Relaxed surfaces of Ti3Ni2Si3 (Cmcm)

Miller indices refer to the conventional cell with roughly a = 3.7 Å, b = 9.4 Å, c = 12.4 Å. A slab's termination, or an adsorbate's site, needn't be the most stable one. Unless it was free, the lattice is the bulk crystal's, which may come from another functional.

A (010) slab (12 Ni, 18 Si and 18 Ti atoms), relaxed in r2SCAN:
48
Lattice="3.6981 0 0 0 12.2714 0 0 0 27.6932" pbc="T T F"
Si 1.849 6.663 7.55
Si 1.849 11.744 7.55
Ti 0 1.321 7.608
Ti 0 4.815 7.608
Si 1.849 3.068 8.201
Ti 1.849 9.204 8.302
Ni 0 7.252 8.741
Ni 0 11.155 8.741
Ni 1.849 1.062 9.338
Ni 1.849 5.073 9.338
Si 0 9.204 10.103
Ti 0 3.068 10.195
Si 0 0.512 10.416
Si 0 5.623 10.416
Ti 1.849 7.567 10.781
Ti 1.849 10.84 10.781
Ti 1.849 1.46 12.105
Ti 1.849 4.676 12.105
Si 0 6.662 12.5
Si 0 11.745 12.5
Ti 0 9.204 12.791
Si 0 3.068 12.931
Ni 1.849 7.219 13.572
Ni 1.849 11.189 13.572
Ni 0 1.083 14.121
Ni 0 5.053 14.121
Si 1.849 9.204 14.762
Ti 1.849 3.068 14.903
Si 1.849 0.526 15.193
Si 1.849 5.61 15.193
Ti 0 7.596 15.588
Ti 0 10.811 15.588
Ti 0 1.431 16.912
Ti 0 4.704 16.912
Si 1.849 6.648 17.278
Si 1.849 11.759 17.278
Ti 1.849 9.204 17.498
Si 1.849 3.068 17.59
Ni 0 7.198 18.355
Ni 0 11.209 18.355
Ni 1.849 1.116 18.953
Ni 1.849 5.019 18.953
Ti 0 3.068 19.392
Si 0 9.204 19.493
Si 0 0.527 20.144
Si 0 5.609 20.144
Ti 1.849 7.457 20.085
Ti 1.849 10.95 20.085

A (130) slab (20 Ni, 30 Si and 30 Ti atoms), relaxed in r2SCAN:
80
Lattice="7.3171 0 0 0 12.2714 0 0 0 25.9565" pbc="T T F"
Si 2.004 0.513 7.481
Si 2.004 5.623 7.481
Ni 4.175 1.055 7.642
Ni 4.175 5.08 7.642
Ti 7.033 1.507 7.827
Ti 7.033 4.629 7.827
Si 5.051 3.068 8.013
Ti 2.335 3.068 8.122
Si 2.498 9.204 8.171
Si 5.555 6.712 8.38
Si 5.555 11.695 8.38
Ti 0.665 7.548 8.743
Ti 5.119 9.204 8.721
Ti 0.665 10.859 8.743
Ni 3.325 7.162 8.796
Ni 3.325 11.245 8.796
Ni 1.662 1.055 9.731
Ni 1.662 5.08 9.731
Ti 4.346 1.457 10.029
Ti 4.346 4.679 10.029
Si 6.821 0.497 10.141
Si 6.821 5.638 10.141
Ti 7.063 3.068 10.307
Si 7.139 9.204 10.528
Si 2.43 3.068 10.716
Ti 2.532 9.204 10.832
Si 2.725 6.677 10.928
Si 2.725 11.73 10.928
Ti 5.182 7.59 11.051
Ti 5.182 10.817 11.051
Ni 0.606 7.197 11.372
Ni 0.606 11.21 11.372
Ni 6.198 1.064 12.178
Ni 6.198 5.072 12.178
Si 4.075 0.523 12.526
Ti 1.579 1.429 12.494
Ti 1.579 4.707 12.494
Si 4.075 5.612 12.526
Ti 4.28 3.068 12.739
Si 4.383 9.204 12.923
Si 6.971 3.068 13.033
Ti 7.073 9.204 13.217
Si 7.279 6.659 13.43
Si 7.279 11.748 13.43
Ti 2.458 7.565 13.463
Ti 2.458 10.842 13.463
Ni 5.156 7.2 13.779
Ni 5.156 11.207 13.779
Ni 3.43 1.061 14.585
Ni 3.43 5.075 14.585
Ti 6.172 1.454 14.906
Ti 6.172 4.682 14.906
Si 1.312 0.541 15.028
Si 1.312 5.595 15.028
Ti 1.504 3.068 15.124
Si 1.607 9.204 15.241
Si 4.215 3.068 15.428
Ti 4.291 9.204 15.65
Si 4.533 6.633 15.815
Si 4.533 11.774 15.815
Ti 7.008 7.593 15.928
Ti 7.008 10.814 15.928
Ni 2.375 7.191 16.225
Ni 2.375 11.216 16.225
Ni 0.712 1.026 17.161
Ti 3.371 1.412 17.214
Ti 6.235 3.068 17.236
Ti 3.371 4.723 17.214
Ni 0.712 5.109 17.161
Si 5.798 0.577 17.577
Si 5.798 5.559 17.577
Si 1.539 3.068 17.785
Ti 1.701 9.204 17.834
Si 6.303 9.204 17.944
Ti 4.321 7.642 18.13
Ti 4.321 10.765 18.13
Ni 7.179 7.191 18.314
Ni 7.179 11.216 18.314
Si 2.033 6.649 18.476
Si 2.033 11.758 18.476

A (131) slab (20 Ni, 30 Si and 30 Ti atoms), relaxed in r2SCAN:
80
Lattice="7.3171 0 0 2.8036 12.5061 0 0 0 25.5469" pbc="T T F"
Si 3.779 6.289 7.293
Si 8.146 8.789 7.463
Si 7.677 12.426 7.458
Ni 7.058 0.489 7.743
Ni 1.649 6.701 7.84
Ti 6.32 7.061 7.793
Ti 2.57 0.801 7.989
Ti 3.436 8.684 7.969
Si 3.882 11.196 8.165
Ni 7.285 4.551 8.259
Ti 6.314 10.304 8.354
Ti 2.59 4.11 8.503
Si 5.094 4.805 8.466
Ni 8.975 10.69 8.471
Ti 5.305 2.263 8.59
Si 0.671 2.393 8.585
Si 8.323 5.807 9.74
Ni 4.51 0.044 9.769
Si 5.425 8.342 9.78
Ti 3.519 6.638 10.031
Ti 8.137 8.297 10.095
Si 5.165 11.907 10.094
Ti 7.202 0.382 10.163
Ni 6.171 6.163 10.189
Ni 4.526 3.97 10.539
Ti 3.485 9.812 10.611
Ti 2.593 1.893 10.717
Si 8.351 10.755 10.655
Ti 7.182 3.532 10.808
Ni 6.236 10.119 10.999
Si 5.272 1.813 11.136
Si 2.391 4.431 11.056
Si 5.526 5.29 12.111
Si 2.662 7.885 12.148
Ni 4.494 12.079 12.183
Ti 8.051 6.178 12.36
Ti 5.351 7.817 12.419
Si 9.691 11.482 12.436
Ni 3.412 5.756 12.617
Ti 7.194 12.373 12.56
Ni 1.718 3.495 12.93
Ti 8.057 9.384 12.987
Ti 7.096 1.433 13.128
Si 5.56 10.275 13.111
Ti 4.397 3.073 13.187
Si 2.468 1.366 13.399
Si 6.921 3.961 13.436
Ni 3.44 9.677 13.364
Si 7.175 7.437 14.411
Si 2.739 4.82 14.491
Ni 9.014 11.638 14.548
Ti 5.266 5.718 14.739
Ti 2.537 7.358 14.83
Si 6.9 11.002 14.891
Ti 4.449 11.945 14.936
Ni 7.921 5.28 15.008
Ni 6.276 3.088 15.358
Ti 5.245 8.869 15.384
Ti 4.31 0.954 15.452
Ti 1.611 2.612 15.516
Si 2.768 9.85 15.453
Si 7.022 0.909 15.767
Si 4.124 3.444 15.807
Ni 7.937 9.207 15.778
Ti 2.54 5.141 17.044
Si 4.459 6.858 16.962
Ti 7.143 6.988 16.957
Si 7.353 4.446 17.081
Ni 6.276 11.066 17.076
Ti 8.937 11.453 17.193
Ni 5.162 4.7 17.288
Si 4.051 10.561 17.382
Ti 1.694 0.567 17.578
Ti 2.56 8.45 17.558
Ni 3.482 2.549 17.707
Ti 6.127 2.19 17.754
Ni 5.389 8.762 17.804
Si 4.301 0.462 18.084
Si 7.574 9.33 18.089
Si 1.351 2.962 18.254

A (001) slab (4 Ni, 6 Si and 6 Ti atoms), relaxed in r2SCAN with the first 6 atoms held:
16
Lattice="3.6981 0 0 1.8491 4.7717 0 0 0 25.3546" pbc="T T F"
Ti 1.849 0.661 10.252
Si 3.698 1.457 11.869
Ti 1.849 3.455 11.869
Ti 1.849 0.661 13.486
Ni 3.698 2.652 13.85
Si 1.849 3.733 14.41
Ti 3.698 3.905 7.572
Si 3.698 0.944 7.908
Ni 1.849 2.082 8.023
Si 1.849 3.801 9.391
Ni 3.698 2.587 9.841
Si 3.698 1.032 15.457
Ni 1.849 2.115 16.003
Ti 3.698 4.109 16.41
Ti 3.698 1.425 17.942
Si 1.849 3.235 18.045
